Relaxed structures: MgY3N

One point defect at a time was put into MgY3N: Mg vacancy; Y interstitial; O interstitial. The perfect cell has 40 atoms. Its lattice was held, and the atoms relaxed.

MgY3N (Pm-3m), relaxed in r2SCAN:
{"group": "Pm-3m", "cell": {"a": 4.88}, "sites": [["Mg", "1a", 0, 0, 0], ["N", "1b", 0.5, 0.5, 0.5], ["Y", "3c", 0, 0.5, 0.5]]}

A neutral Mg vacancy in MgY3N (Pm-3m), 40-atom cell, relaxed in r2SCAN:
{"group": "Pm-3m", "cell": {"a": 9.76}, "sites": [["Mg", "1b", 0.5, 0.5, 0.5], ["Mg", "3c", 0, 0.5, 0.5], ["Mg", "3d", 0, 0, 0.5], ["N", "8g", 0.2487, 0.2487, 0.2487], ["Y", "12i", 0, 0.2526, 0.2526], ["Y", "12j", 0.2504, 0.2504, 0.5]]}

A neutral Mg vacancy in MgY3N (Pm-3m), 40-atom cell, relaxed in PBEsol:
{"group": "Pm-3m", "cell": {"a": 9.646}, "sites": [["Mg", "1b", 0.5, 0.5, 0.5], ["Mg", "3c", 0, 0.5, 0.5], ["Mg", "3d", 0, 0, 0.5], ["N", "8g", 0.2488, 0.2488, 0.2488], ["Y", "12i", 0, 0.2521, 0.2521], ["Y", "12j", 0.2504, 0.2504, 0.5]]}

A neutral Y interstitial in MgY3N (Pm-3m), 40-atom cell, relaxed in r2SCAN:
{"group": "P4mm", "cell": {"a": 9.76, "c": 9.76}, "sites": [["Mg", "1a", 0, 0, 0.4973], ["Mg", "1a", 0, 0, 0.9093], ["Mg", "1b", 0.5, 0.5, 0.5004], ["Mg", "1b", 0.5, 0.5, 0.9947], ["Mg", "2c", 0, 0.5, 0.5028], ["Mg", "2c", 0, 0.5, 0.9937], ["N", "4d", 0.2502, 0.2502, 0.7459], ["N", "4d", 0.257, 0.257, 0.248], ["Y", "1a", 0, 0, 0.1797], ["Y", "4d", 0.2404, 0.2404, 0.9999], ["Y", "4d", 0.2534, 0.2534, 0.4953], ["Y", "4e", 0, 0.2598, 0.7379], ["Y", "4e", 0, 0.2831, 0.2588], ["Y", "4f", 0.2537, 0.5, 0.7532], ["Y", "4f", 0.2601, 0.5, 0.2424]]}

A neutral Y interstitial in MgY3N (Pm-3m), 40-atom cell, relaxed in PBEsol:
{"group": "P4mm", "cell": {"a": 9.646, "c": 9.646}, "sites": [["Mg", "1a", 0, 0, 0.4974], ["Mg", "1a", 0, 0, 0.8984], ["Mg", "1b", 0.5, 0.5, 0.5006], ["Mg", "1b", 0.5, 0.5, 0.9952], ["Mg", "2c", 0, 0.5, 0.5039], ["Mg", "2c", 0, 0.5, 0.9942], ["N", "4d", 0.2505, 0.2505, 0.7465], ["N", "4d", 0.2555, 0.2555, 0.248], ["Y", "1a", 0, 0, 0.1722], ["Y", "4d", 0.2384, 0.2384, 0.9993], ["Y", "4d", 0.254, 0.254, 0.4966], ["Y", "4e", 0, 0.2627, 0.737], ["Y", "4e", 0, 0.2838, 0.2615], ["Y", "4f", 0.2544, 0.5, 0.7545], ["Y", "4f", 0.2595, 0.5, 0.2417]]}

A neutral O interstitial in MgY3N (Pm-3m), 40-atom cell, relaxed in r2SCAN:
{"group": "P4/mmm", "cell": {"a": 9.76, "c": 9.76}, "sites": [["Mg", "2g", 0, 0, 0.2525], ["Mg", "2h", 0.5, 0.5, 0.2501], ["Mg", "4i", 0, 0.5, 0.2489], ["N", "4j", 0.2491, 0.2491, 0], ["N", "4k", 0.2496, 0.2496, 0.5], ["O", "1a", 0, 0, 0], ["Y", "4l", 0, 0.2416, 0], ["Y", "4m", 0, 0.2499, 0.5], ["Y", "4n", 0.2473, 0.5, 0], ["Y", "4o", 0.2498, 0.5, 0.5], ["Y", "8r", 0.2536, 0.2536, 0.2507]]}

A neutral O interstitial in MgY3N (Pm-3m), 40-atom cell, relaxed in PBEsol:
{"group": "P4/mmm", "cell": {"a": 9.646, "c": 9.646}, "sites": [["Mg", "2g", 0, 0, 0.2523], ["Mg", "2h", 0.5, 0.5, 0.2501], ["Mg", "4i", 0, 0.5, 0.2491], ["N", "4j", 0.2499, 0.2499, 0], ["N", "4k", 0.2497, 0.2497, 0.5], ["O", "1a", 0, 0, 0], ["Y", "4l", 0, 0.2416, 0], ["Y", "4m", 0, 0.2497, 0.5], ["Y", "4n", 0.2477, 0.5, 0], ["Y", "4o", 0.2499, 0.5, 0.5], ["Y", "8r", 0.2533, 0.2533, 0.2507]]}
